Relaxed structures: Fm-3m Ag(111) on R-3m RbLaS2(10-14)

16 cells of Ag(111) on 3 of RbLaS2(10-14), with [2-1-1] along [3-2-1-1]; the film is strained by +2.8% and −1.4% in the plane and −0.3% along its normal. The learned potential PET-MAD placed the film on the substrate, for up to three pairs of terminations. DFT then relaxed up to 6 Å on each side of the interface, with the rest of the substrate held and the rest of the film rigid, and the same atoms of each slab alone.

The interface (Ag80La18Rb18S36), relaxed in r2SCAN+rVV10:
152
Lattice="4.2953 9.0807 0 -8.5906 9.0807 0 0 0 40.96" pbc="T T F"
S 0.002 1.538 6.517
Rb -6.439 7.984 6.534
Rb -2.144 7.984 6.534
Rb 2.152 7.984 6.534
S -4.293 10.619 6.517
S 0.002 10.619 6.517
La -2.149 3.347 6.816
La -6.444 12.428 6.816
La -2.149 12.428 6.816
S -4.294 5.352 6.864
S 0.001 5.352 6.864
S -4.294 14.433 6.864
S -2.148 3.536 9.605
S -6.444 12.617 9.605
S -2.148 12.617 9.605
La -4.297 5.535 9.733
La -0.002 5.535 9.733
La -4.297 14.615 9.733
Rb 0.001 0.945 9.766
Rb -4.295 10.025 9.766
Rb 0.001 10.025 9.766
S -6.446 7.466 9.937
S -2.151 7.466 9.937
S 2.145 7.466 9.937
S -4.295 5.57 12.656
S 0 5.57 12.656
S -4.295 14.65 12.656
Rb -2.148 2.986 12.861
La -6.443 7.526 12.861
La -2.148 7.526 12.861
La 2.148 7.526 12.861
Rb -6.443 12.066 12.861
Rb -2.148 12.066 12.861
S 0 0.402 13.065
S -4.295 9.482 13.065
S 0 9.482 13.065
S -6.443 7.601 15.772
S -2.148 7.601 15.772
S 2.148 7.601 15.772
La 0 0.477 15.976
Rb -4.295 5.017 15.976
Rb 0 5.017 15.976
La -4.295 9.558 15.976
La 0 9.558 15.976
Rb -4.295 14.098 15.976
S -2.148 2.433 16.181
S -6.443 11.514 16.181
S -2.148 11.514 16.181
S 0.001 0.544 18.87
S -4.288 9.631 18.873
S -0.002 9.629 18.87
La -2.148 2.505 19.079
Rb -6.443 7.04 19.084
Rb -2.141 7.049 19.096
Rb 2.15 7.045 19.132
La -6.439 11.58 19.094
La -2.145 11.592 19.095
S 0.011 4.47 19.286
S -4.301 13.548 19.326
S 0.002 13.557 19.279
S -2.161 2.57 21.94
S -6.447 11.634 21.981
S -2.114 11.667 21.988
Rb -4.29 9.061 22.116
Rb 0.003 9.065 22.108
Rb -4.304 18.136 22.117
La -4.276 4.548 22.153
La -0.011 4.502 22.155
La -4.281 13.591 22.216
S -2.102 6.453 22.438
S -2.144 15.523 22.366
S 2.142 6.413 22.572
Ag -6.721 11.547 24.897
Ag -1.648 12.078 24.949
Ag 1.607 5.317 25.043
Ag -1.147 6.418 24.986
Ag -1.912 14.953 24.953
Ag 1.33 8.155 25.146
Ag 1.071 10.988 25.06
Ag -4.582 16.075 25.134
Ag -0.556 0.768 25.233
Ag -0.813 3.575 25.18
Ag -3.534 4.697 25.241
Ag -3.783 7.559 25.173
Ag -6.476 8.719 25.166
Ag -1.383 9.268 25.203
Ag -4.053 10.405 25.2
Ag -4.307 13.209 25.285
Ag -0.052 5.13 27.387
Ag -5.431 7.34 27.437
Ag -0.328 7.912 27.426
Ag -5.714 10.221 27.445
Ag -0.582 10.796 27.42
Ag -6.008 13.036 27.44
Ag -0.918 13.61 27.408
Ag -3.528 14.765 27.445
Ag 0.244 2.272 27.453
Ag -2.461 3.378 27.484
Ag -2.72 6.225 27.465
Ag 2.363 6.784 27.454
Ag -3.022 9.055 27.48
Ag 2.067 9.633 27.461
Ag -3.244 11.892 27.48
Ag -3.82 17.57 27.466
Ag -1.444 2.046 29.777
Ag 0.972 3.749 29.777
Ag -1.712 4.884 29.777
Ag -4.397 6.019 29.777
Ag 0.704 6.587 29.777
Ag -1.981 7.722 29.777
Ag 3.12 8.29 29.777
Ag -4.665 8.857 29.777
Ag 0.435 9.425 29.777
Ag -7.35 9.992 29.777
Ag -2.249 10.56 29.777
Ag -4.934 11.695 29.777
Ag 0.167 12.262 29.777
Ag -2.518 13.397 29.777
Ag -5.202 14.532 29.777
Ag -2.786 16.235 29.777
Ag -0.414 0.706 32.104
Ag -0.682 3.544 32.104
Ag -3.367 4.679 32.104
Ag 1.734 5.246 32.104
Ag -0.951 6.381 32.104
Ag -3.635 7.516 32.104
Ag 1.465 8.084 32.104
Ag -6.32 8.652 32.104
Ag -1.219 9.219 32.104
Ag -3.904 10.354 32.104
Ag 1.197 10.922 32.104
Ag -6.588 11.489 32.104
Ag -1.488 12.057 32.104
Ag -4.172 13.192 32.104
Ag -1.756 14.895 32.104
Ag -4.441 16.03 32.104
Ag 0.347 2.206 34.449
Ag -2.337 3.341 34.449
Ag 0.079 5.044 34.449
Ag -2.606 6.179 34.449
Ag 2.495 6.746 34.449
Ag -5.29 7.314 34.449
Ag -0.189 7.881 34.449
Ag -7.975 8.449 34.449
Ag -2.874 9.016 34.449
Ag 2.227 9.584 34.449
Ag -5.559 10.152 34.449
Ag -0.458 10.719 34.449
Ag -3.142 11.854 34.449
Ag -5.827 12.989 34.449
Ag -0.726 13.557 34.449
Ag -3.411 14.692 34.449

The strained slab of Fm-3m Ag(111) alone (Ag80), relaxed in r2SCAN+rVV10:
80
Lattice="4.2953 9.0807 0 -8.5906 9.0807 0 0 0 22.4" pbc="T T F"
Ag -0.549 0.755 6.527
Ag -0.817 3.593 6.527
Ag -3.503 4.727 6.527
Ag 1.599 5.296 6.526
Ag -1.085 6.431 6.527
Ag -3.77 7.566 6.527
Ag 1.33 8.133 6.527
Ag -6.455 8.701 6.528
Ag -1.355 9.268 6.528
Ag -4.039 10.403 6.527
Ag 1.063 10.97 6.527
Ag -6.723 11.539 6.525
Ag -1.622 12.106 6.527
Ag -4.306 13.241 6.527
Ag -1.891 14.944 6.526
Ag -4.576 16.079 6.527
Ag 0.213 2.254 8.873
Ag -2.472 3.387 8.873
Ag -0.057 5.092 8.873
Ag -2.74 6.224 8.873
Ag 2.36 6.792 8.873
Ag -5.426 7.361 8.873
Ag -0.326 7.93 8.873
Ag -3.012 9.063 8.873
Ag 2.09 9.63 8.873
Ag -5.695 10.198 8.872
Ag -0.592 10.767 8.872
Ag -3.277 11.9 8.873
Ag -5.963 13.035 8.873
Ag -0.863 13.604 8.873
Ag -3.546 14.739 8.872
Ag -3.817 17.576 8.873
Ag -1.439 2.043 11.203
Ag 0.977 3.745 11.203
Ag -1.707 4.88 11.203
Ag -4.392 6.016 11.203
Ag 0.709 6.583 11.203
Ag -1.976 7.718 11.203
Ag 3.125 8.286 11.203
Ag -4.66 8.853 11.203
Ag 0.44 9.421 11.203
Ag -7.345 9.988 11.203
Ag -2.244 10.556 11.203
Ag -4.929 11.691 11.203
Ag 0.172 12.258 11.203
Ag -2.513 13.394 11.203
Ag -5.197 14.529 11.203
Ag -2.781 16.231 11.203
Ag -0.409 0.702 13.53
Ag -0.677 3.54 13.53
Ag -3.362 4.675 13.53
Ag 1.739 5.242 13.53
Ag -0.946 6.378 13.53
Ag -3.63 7.513 13.53
Ag 1.47 8.08 13.53
Ag -6.315 8.648 13.53
Ag -1.214 9.215 13.53
Ag -3.899 10.35 13.53
Ag 1.202 10.918 13.53
Ag -6.583 11.486 13.53
Ag -1.483 12.053 13.53
Ag -4.167 13.188 13.53
Ag -1.751 14.891 13.53
Ag -4.436 16.026 13.53
Ag 0.352 2.202 15.875
Ag -2.332 3.337 15.875
Ag 0.084 5.04 15.875
Ag -2.6 6.175 15.875
Ag 2.5 6.742 15.875
Ag -5.285 7.31 15.875
Ag -0.184 7.878 15.875
Ag -7.97 8.445 15.875
Ag -2.869 9.013 15.875
Ag 2.232 9.58 15.875
Ag -5.554 10.148 15.875
Ag -0.453 10.715 15.875
Ag -3.137 11.85 15.875
Ag -5.822 12.986 15.875
Ag -0.721 13.553 15.875
Ag -3.406 14.688 15.875
